Relaxed surfaces of InSn2Br5 (I4/mcm)

Miller indices refer to the conventional cell with roughly a = 8.4 Å, c = 14.6 Å. A slab's termination, or an adsorbate's site, needn't be the most stable one. Unless it was free, the lattice is the bulk crystal's, which may come from another functional.

A (101) slab with CO added as an adsorbate (40 Br, 1 C, 8 In, 1 O and 16 Sn atoms), relaxed in r2SCAN+rVV10 with the first 51 atoms held:
66
Lattice="9.2093 0 0 -1.7695 14.7889 0 0 0 28.6474" pbc="T T F"
Br 3.744 11.909 5.828
Br 4.789 0.96 6.001
Br 8.197 8.267 6.086
Sn 1.985 10.092 7.069
Sn 7.131 2.419 7.268
Br 5.777 4.788 7.31
Br 0.301 12.2 7.317
Br 2.107 6.585 7.926
In 6.593 10.743 7.859
Sn 3.273 13.788 7.876
In 2.722 3.463 8.009
Br 6.004 14.124 8
Sn -0.629 6.721 8.217
Br -0.325 3.309 9.348
Br 3.395 10.704 9.348
Br 5.489 1.871 9.497
Br 0 9.266 9.497
Br 2.095 0.433 9.645
Br 5.815 7.828 9.645
Sn 6.053 4.607 10.743
Sn 0.564 12.001 10.743
Br 3.289 4.466 10.926
Br 7.009 11.86 10.926
In 8.234 0.491 11.285
In 2.745 7.885 11.285
Br -0.325 6.284 11.645
Br 3.395 13.678 11.645
Sn 3.629 1.193 11.828
Sn 7.349 8.588 11.828
Br 6.358 2.922 12.925
Br 0.869 10.316 12.925
Br 5.489 6.504 13.074
Br 0 13.899 13.074
Br 0.901 2.692 13.222
Br 4.621 10.087 13.222
Sn 3.629 4.421 14.32
Sn 7.349 11.815 14.32
Br 2.095 6.725 14.502
Br 5.815 14.119 14.502
In 8.234 5.124 14.862
In 2.745 12.518 14.862
Br 3.97 1.149 15.222
Br 7.69 8.543 15.222
Sn 1.205 1.008 15.404
Sn 4.925 8.402 15.404
Br 5.164 5.181 16.502
Br -0.325 12.575 16.502
Br 1.769 3.743 16.651
Br 5.489 11.137 16.651
Br 7.584 2.305 16.799
Br 2.095 9.699 16.799
Sn 6.096 13.773 17.961
In 4.545 2.169 18.116
Br -0.52 6.269 18.156
Br 3.347 13.809 18.198
Sn 2.21 6.625 18.277
In -1.115 9.685 18.268
Br 1.493 0.826 18.837
Br 5.195 8.203 18.833
Sn 0.134 3.204 18.878
Sn 3.521 10.319 19.059
Br 2.458 4.644 20.146
Br 6.479 12.16 20.067
C 7.318 0.608 20.335
Br 1.751 8.5 20.317
O 7.006 0.84 21.392

A (101) slab (40 Br, 8 In and 16 Sn atoms), relaxed in r2SCAN+rVV10 with the first 51 atoms held:
64
Lattice="9.2093 0 0 -1.7695 14.7889 0 0 0 28.6474" pbc="T T F"
Br 3.744 11.909 5.828
Br 4.789 0.96 6.001
Br 8.197 8.267 6.086
Sn 1.985 10.092 7.069
Sn 7.131 2.419 7.268
Br 5.777 4.788 7.31
Br 0.301 12.2 7.317
Br 2.107 6.585 7.926
In 6.593 10.743 7.859
Sn 3.273 13.788 7.876
In 2.722 3.463 8.009
Br 6.004 14.124 8
Sn -0.629 6.721 8.217
Br -0.325 3.309 9.348
Br 3.395 10.704 9.348
Br 5.489 1.871 9.497
Br 0 9.266 9.497
Br 2.095 0.433 9.645
Br 5.815 7.828 9.645
Sn 6.053 4.607 10.743
Sn 0.564 12.001 10.743
Br 3.289 4.466 10.926
Br 7.009 11.86 10.926
In 8.234 0.491 11.285
In 2.745 7.885 11.285
Br -0.325 6.284 11.645
Br 3.395 13.678 11.645
Sn 3.629 1.193 11.828
Sn 7.349 8.588 11.828
Br 6.358 2.922 12.925
Br 0.869 10.316 12.925
Br 5.489 6.504 13.074
Br 0 13.899 13.074
Br 0.901 2.692 13.222
Br 4.621 10.087 13.222
Sn 3.629 4.421 14.32
Sn 7.349 11.815 14.32
Br 2.095 6.725 14.502
Br 5.815 14.119 14.502
In 8.234 5.124 14.862
In 2.745 12.518 14.862
Br 3.97 1.149 15.222
Br 7.69 8.543 15.222
Sn 1.205 1.008 15.404
Sn 4.925 8.402 15.404
Br 5.164 5.181 16.502
Br -0.325 12.575 16.502
Br 1.769 3.743 16.651
Br 5.489 11.137 16.651
Br 7.584 2.305 16.799
Br 2.095 9.699 16.799
Sn 6.124 13.681 17.923
In 4.544 2.129 18.14
Br -0.512 6.283 18.152
Br 3.386 13.834 18.215
Sn 2.223 6.605 18.274
In -1.092 9.624 18.295
Br 1.477 0.823 18.838
Br 5.196 8.201 18.83
Sn 0.125 3.197 18.878
Sn 3.511 10.309 19.073
Br 6.488 12.144 20.065
Br 2.462 4.649 20.153
Br 1.755 8.492 20.319
